Relaxed surfaces of CdBaGa4O8 (P-31m)

Miller indices refer to the conventional cell with roughly a = 5.3 Å, c = 7.5 Å. A slab's termination, or an adsorbate's site, needn't be the most stable one. Unless it was free, the lattice is the bulk crystal's, which may come from another functional.

A (0001) slab (4 Ba, 4 Cd, 16 Ga and 32 O atoms), relaxed in r2SCAN:
56
Lattice="5.3454 0 0 0 9.2585 0 0 0 30.9642" pbc="T T F"
Cd 0.058 0 8.326
O 2.009 0 9.138
O 4.446 1.605 9.299
O 1.753 3.02 9.337
O 1.753 6.239 9.337
O 4.446 7.654 9.299
O 4.452 4.629 9.462
Ga 2.68 1.584 9.862
Ga 0.029 3.133 9.857
Ga 0.029 6.126 9.857
Ga 2.68 7.674 9.862
Ba 2.69 4.629 11.523
O 2.703 1.457 11.679
O 5.343 2.983 11.696
O 5.343 6.276 11.696
O 2.703 7.802 11.679
Ba 5.311 0 11.835
Ga 2.671 1.544 13.515
Ga 5.344 3.086 13.515
Ga 5.344 6.173 13.515
Ga 2.671 7.714 13.515
O 3.555 0 14.036
O 0.9 1.549 14.035
O 3.567 3.07 14.013
O 0.867 4.629 14.012
O 3.567 6.189 14.013
O 0.9 7.71 14.035
Cd 2.668 4.629 15.439
Cd 0.005 0 15.525
O 1.772 3.08 16.929
O 4.463 4.629 16.928
O 1.772 6.178 16.929
O 1.806 0 16.952
O 4.451 1.559 16.952
O 4.451 7.699 16.952
Ga 2.674 1.543 17.449
Ga 0.002 3.085 17.449
Ga 0.002 6.174 17.449
Ga 2.674 7.715 17.449
Ba 2.707 4.629 19.129
O 2.675 1.647 19.268
O 5.315 3.173 19.285
O 5.315 6.086 19.285
O 2.675 7.612 19.268
Ba 5.328 0 19.441
Ga 2.643 1.496 21.107
Ga 5.338 3.045 21.102
Ga 5.338 6.213 21.102
Ga 2.643 7.762 21.107
O 3.566 0 21.502
O 0.92 1.609 21.628
O 0.92 7.649 21.628
O 3.572 3.025 21.666
O 3.572 6.234 21.666
O 0.664 4.629 21.826
Cd 2.615 4.629 22.638

A (0001) slab (2 Ba, 2 Cd, 8 Ga and 16 O atoms), relaxed in r2SCAN with the first 11 atoms held:
28
Lattice="5.3454 0 0 -2.6727 4.6292 0 0 0 29.5074" pbc="T T F"
Ga 2.673 1.543 13.521
Ga 0 3.086 13.521
O 3.551 0 14.025
O 0.897 1.554 14.025
O -1.775 3.075 14.025
Cd 0 0 15.482
O 1.795 0 16.939
O -0.897 1.554 16.939
O 1.775 3.075 16.939
Ga 2.673 1.543 17.444
Ga 0 3.086 17.444
Cd 0 0 7.998
O 1.827 0 9.292
O -0.913 1.582 9.292
O 1.759 3.047 9.292
Ga 2.673 1.543 9.858
Ga 0 3.086 9.858
O 2.673 1.543 11.672
O 0 3.086 11.672
Ba 0 0 11.803
O 2.673 1.543 19.268
O 0 3.086 19.268
Ba 0 0 19.502
Ga 2.673 1.543 21.181
Ga 0 3.086 21.181
O 3.552 0 21.518
O 0.897 1.553 21.518
O -1.776 3.076 21.518

A (10-10) slab (3 Ba, 3 Cd, 12 Ga and 24 O atoms), relaxed in r2SCAN with the first 14 atoms held:
42
Lattice="5.3454 0 0 0 7.5821 0 0 0 28.1446" pbc="T T F"
O 1.775 1.457 12.54
Ga 0 1.961 12.529
O 0 3.791 12.529
Ga 0 5.621 12.529
O 3.57 6.125 12.54
O 4.448 1.457 14.061
Ga 2.673 1.961 14.072
O 2.673 3.791 14.072
Ga 2.673 5.621 14.072
O 0.897 6.125 14.061
Cd 0 0 15.615
O 1.795 1.457 15.615
Ba 0 3.791 15.615
O 3.551 6.125 15.615
O 2.575 4.073 7.185
O 4.389 1.401 7.983
Ga 2.282 5.613 7.992
O 0.677 6.317 8.024
Ga 3.188 2.704 8.14
Ga 0.08 1.977 9.351
O 1.91 2.047 9.431
O 4.623 3.738 9.354
Ga 5.088 5.576 9.375
O 3.323 6.146 9.396
Cd 2.65 0.132 10.84
O 0.769 6.005 10.905
O 4.617 1.374 10.958
Ba 2.669 3.868 11.252
O 4.418 1.516 17.165
Ga 2.628 1.953 17.169
O 2.674 3.791 17.247
Ga 2.718 5.628 17.169
O 0.928 6.065 17.164
O 1.629 1.483 18.647
O 3.717 6.097 18.648
Ga 5.193 1.948 18.823
Ga 0.154 5.634 18.822
O 0.001 3.791 19.046
Cd 2.673 0 19.988
Ba 2.674 3.791 20.036
O 4.117 1.519 20.22
O 1.23 6.062 20.22

A (10-11) slab (6 Ba, 6 Cd, 24 Ga and 48 O atoms), relaxed in r2SCAN with the first 34 atoms held:
84
Lattice="9.2769 0 0 -3.08 10.2375 0 0 0 27.6531" pbc="T T F"
O 2.96 2.745 11.741
O 1.42 7.863 11.741
Ba 0.018 2.797 11.851
Ba -1.522 7.915 11.851
O 6.354 2.849 11.961
O 4.814 7.967 11.961
Ga 6.26 4.674 12.215
Ga 4.72 9.793 12.215
O 1.409 5.089 13.067
O -0.131 10.208 13.067
O 0.018 0.006 13.168
O -1.522 5.124 13.168
O 6.365 0.061 13.259
O 4.825 5.18 13.259
Ga 6.26 1.883 13.532
Ga 4.72 7.002 13.532
Cd 3.117 3.729 13.827
Cd 1.577 8.848 13.827
Ga 1.514 0.455 14.121
Ga -0.026 5.574 14.121
O 1.409 2.278 14.394
O -0.131 7.397 14.394
O 7.755 2.333 14.485
O 6.215 7.452 14.485
O 4.825 2.368 14.586
O 3.285 7.487 14.586
Ga -0.026 2.783 15.438
Ga -1.566 7.902 15.438
O -0.12 4.609 15.692
O -1.66 9.728 15.692
Ba 6.215 4.661 15.802
Ba 4.675 9.78 15.802
O 3.274 4.713 15.912
O 1.734 9.832 15.912
O 0.237 0.925 7.983
O -1.452 6.025 7.974
Ba 3.136 1 8.148
Ga 0.171 2.617 8.551
Ga -1.158 7.657 8.555
O 0.243 8.679 8.851
O 1.753 3.25 8.958
O 4.498 2.889 9.117
O 3.262 8.486 9.229
O 7.957 3.264 9.301
O 6.585 8.357 9.307
Ga -1.494 5.1 9.547
Ga -2.988 10.156 9.547
Cd 4.579 6.991 9.92
Cd 6.161 1.824 10.003
Ga 3.211 3.695 10.105
Ga 1.744 8.75 10.09
O 4.516 0.33 10.476
O 1.593 0.534 10.466
O 3.01 5.453 10.538
O 7.983 0.537 10.629
O 6.297 5.552 10.579
O -0.124 5.743 10.603
Ga 1.511 6.025 11.441
Ga 3.094 0.917 11.496
Ga 4.68 1.421 16.157
Ga 3.183 6.551 16.212
O -0.209 1.802 17.024
O 4.818 6.833 17.051
O -1.603 7.024 17.074
O 1.684 7.124 17.115
O 6.181 1.805 17.187
O 3.258 2.009 17.177
Ga 1.483 8.881 17.548
Cd 1.612 0.514 17.65
Ga 2.95 3.826 17.563
Cd 0.114 5.586 17.733
Ga 7.681 2.421 18.106
Ga 6.188 7.477 18.106
O 7.386 4.22 18.346
O 1.431 4.09 18.424
O 6.014 9.313 18.352
O 0.196 9.688 18.536
O 2.941 9.326 18.695
O 4.451 3.897 18.802
Ga 5.852 4.919 19.098
Ga 4.523 9.959 19.102
Ba 4.638 1.339 19.505
O 7.537 1.414 19.67
O 6.146 6.551 19.679

A (11-22) slab (5 Ba, 5 Cd, 20 Ga and 40 O atoms), relaxed in r2SCAN with the first 24 atoms held:
70
Lattice="9.2585 0 0 0 9.2769 0 0 0 26.6462" pbc="T T F"
O 1.554 3.754 11.75
O 4.629 3.765 11.766
O 7.704 3.754 11.75
Ga 3.086 4.683 12.193
Ga 6.172 4.683 12.193
Ga 1.543 9.214 12.269
Ga 7.715 9.214 12.269
O 0 0.855 12.696
O 3.075 0.866 12.712
O 6.184 0.866 12.712
Cd 0 3.08 13.323
O 1.543 7.718 13.323
Ba 4.629 7.718 13.323
O 7.715 7.718 13.323
O 3.075 5.294 13.935
O 6.184 5.294 13.935
O 0 5.305 13.95
Ga 1.543 6.223 14.377
Ga 7.715 6.223 14.377
Ga 3.086 1.477 14.453
Ga 6.172 1.477 14.453
O 1.554 2.406 14.896
O 4.629 2.395 14.88
O 7.704 2.406 14.896
Ga 1.571 6.113 8.329
Ga 7.687 6.113 8.329
O 0 7.057 8.318
O 3 7.143 8.308
O 6.258 7.143 8.308
O 1.616 4.424 8.716
O 7.643 4.424 8.716
Ba 4.629 4.181 8.956
Cd 0 0.025 9.205
O 3.127 2.224 9.605
O 6.132 2.224 9.605
O 0 2.109 9.705
Ga 1.592 3.021 9.988
Ga 7.666 3.021 9.988
Ga 3.121 7.667 10.064
Ga 6.137 7.667 10.064
O 4.629 8.518 10.617
O 1.553 8.55 10.552
O 7.705 8.55 10.552
Cd 4.629 1.522 11.054
O 2.949 6.127 11.053
O 6.31 6.127 11.053
Ba 0 6.138 11.38
Ba 0 0.022 15.266
O 2.949 0.033 15.593
O 6.31 0.033 15.593
Cd 4.629 4.638 15.592
O 4.629 6.919 16.029
O 1.553 6.887 16.094
O 7.705 6.887 16.094
Ga 3.121 7.77 16.583
Ga 6.137 7.77 16.583
Ga 1.592 3.139 16.658
Ga 7.666 3.139 16.658
O 0 4.051 16.942
O 3.127 3.936 17.041
O 6.132 3.936 17.041
Cd 0 6.135 17.441
Ba 4.629 1.979 17.69
O 1.616 1.736 17.931
O 7.643 1.736 17.931
Ga 1.571 0.047 18.317
Ga 7.687 0.047 18.317
O 3 8.294 18.338
O 6.258 8.294 18.338
O 0 8.38 18.328
